Relaxed structures: I41/amd ThCl4(101) on I-42d AgInS2(110)

1 cell of ThCl4(101) on 1 of AgInS2(110), with [11-1] along [1-11]; the film is strained by −0.9% and −2.3% in the plane and +1.3% along its normal. The learned potential PET-MAD placed the film on the substrate, for up to three pairs of terminations. DFT then relaxed up to 6 Å on each side of the interface, with the rest of the substrate held and the rest of the film rigid, and the same atoms of each slab alone.

The interface (11 Ag, 32 Cl, 11 In, 22 S and 8 Th atoms), relaxed in r2SCAN+rVV10:
84
Lattice="6.9847 0 0 -2.0399 6.6801 0 0 0 57.6" pbc="T T F"
S 2.33 0.765 6.516
S 4.901 4.124 7.029
In -1.606 6.461 7.527
Ag 2.694 2.942 7.565
Ag 3.2 0.148 8.791
S 5.764 0.765 9.042
In 5.97 3.222 9.047
S 1.252 4.226 9.157
S 2.403 0.873 11.139
In 2.472 3.355 11.126
S 4.822 4.103 11.078
Ag -2.015 6.637 11.145
In 3.492 0 13.202
S 5.831 0.801 13.244
Ag -1.02 3.34 13.202
S 1.37 4.209 13.159
S 2.339 0.801 15.237
In 0 0 15.28
Ag 2.472 3.34 15.28
S 4.862 4.209 15.322
S 5.882 0.869 17.315
Ag 3.492 0 17.357
In -1.02 3.34 17.357
S 1.319 4.141 17.4
Ag 0 0 19.435
In 2.472 3.34 19.435
S 4.811 4.141 19.393
S 2.39 0.869 19.478
In 3.492 0 21.513
Ag -1.02 3.34 21.513
S 1.37 4.209 21.47
S 5.831 0.801 21.556
S 2.34 0.773 23.579
Ag 2.494 3.3 23.566
S 4.871 4.203 23.613
In 4.931 6.67 23.589
S 5.84 0.866 25.612
In -0.979 3.335 25.637
S 1.339 4.233 25.642
Ag 3.344 0.109 25.87
Ag -1.527 6.603 27.262
In 2.639 3.473 27.579
S 4.975 4.181 27.679
S 2.527 1.083 28.052
Cl 1.792 5.098 29.405
Cl 0.095 2 30.115
Cl 3.585 2.792 30.782
Cl 5.329 5.297 30.771
Th 2.457 0.321 30.86
Th 5.919 2.922 32.432
Cl 4.808 0.443 32.543
Cl 0.786 4.813 32.817
Cl 1.248 1.311 33.104
Cl 3.995 4.264 33.812
Cl -0.752 2.563 35.294
Cl 2.129 5.693 35.875
Cl 2.466 2.163 36.244
Cl -1.361 6.36 36.227
Th 4.364 4.016 36.644
Th 0.832 6.625 38.091
Cl 4.76 1.801 38.504
Cl -0.442 4.29 38.519
Cl 3.074 4.949 38.865
Cl 1.001 1.39 39.442
Cl 1.148 6.327 40.987
Cl 6.069 2.777 41.567
Cl 2.579 3.443 41.919
Cl 4.367 5.927 41.936
Th 1.32 1.1 42.337
Th 4.772 3.708 43.784
Cl 3.498 1.373 44.211
Cl -0.324 5.564 44.197
Cl 0.029 2.032 44.558
Cl 2.901 5.154 45.134
Cl 5.096 3.466 46.691
Cl 1.017 6.473 47.177
Cl 1.332 3.023 47.547
Cl 6.44 0.548 47.582
Th 3.218 4.863 48.083
Th 1.696 0.819 49.294
Cl 3.62 2.649 49.882
Cl -1.529 5.115 49.871
Cl 1.841 5.886 50.304
Cl 0.249 1.891 51.115

The strained slab of I41/amd ThCl4(101) alone (32 Cl and 8 Th atoms), relaxed in r2SCAN+rVV10:
40
Lattice="6.9847 0 0 -2.0399 6.6801 0 0 0 35.84" pbc="T T F"
Cl 1.921 5.797 7.022
Cl 0.318 1.825 7.825
Cl 3.686 2.589 8.256
Cl -1.472 5.057 8.258
Th 2.5 0.206 8.818
Th 5.924 2.841 10.037
Cl 4.727 0.486 10.561
Cl 0.815 4.692 10.597
Cl 1.154 1.231 10.944
Cl 4.048 4.24 11.433
Cl -0.747 2.555 12.994
Cl 2.135 5.685 13.574
Cl 2.472 2.155 13.943
Cl -1.356 6.352 13.926
Th 4.369 4.008 14.344
Th 0.837 6.617 15.791
Cl 4.766 1.793 16.203
Cl -0.437 4.282 16.218
Cl 3.079 4.941 16.565
Cl 1.006 1.382 17.141
Cl 1.153 6.319 18.686
Cl 6.075 2.769 19.266
Cl 2.584 3.435 19.618
Cl 4.372 5.919 19.635
Th 1.325 1.092 20.036
Th 4.778 3.7 21.483
Cl 3.503 1.365 21.91
Cl -0.319 5.556 21.896
Cl 0.035 2.024 22.257
Cl 2.907 5.146 22.833
Cl 5.101 3.458 24.39
Cl 1.023 6.465 24.876
Cl 1.337 3.015 25.246
Cl 6.445 0.54 25.282
Th 3.224 4.855 25.782
Th 1.701 0.811 26.994
Cl 3.625 2.641 27.581
Cl -1.523 5.107 27.57
Cl 1.847 5.878 28.003
Cl 0.255 1.883 28.814
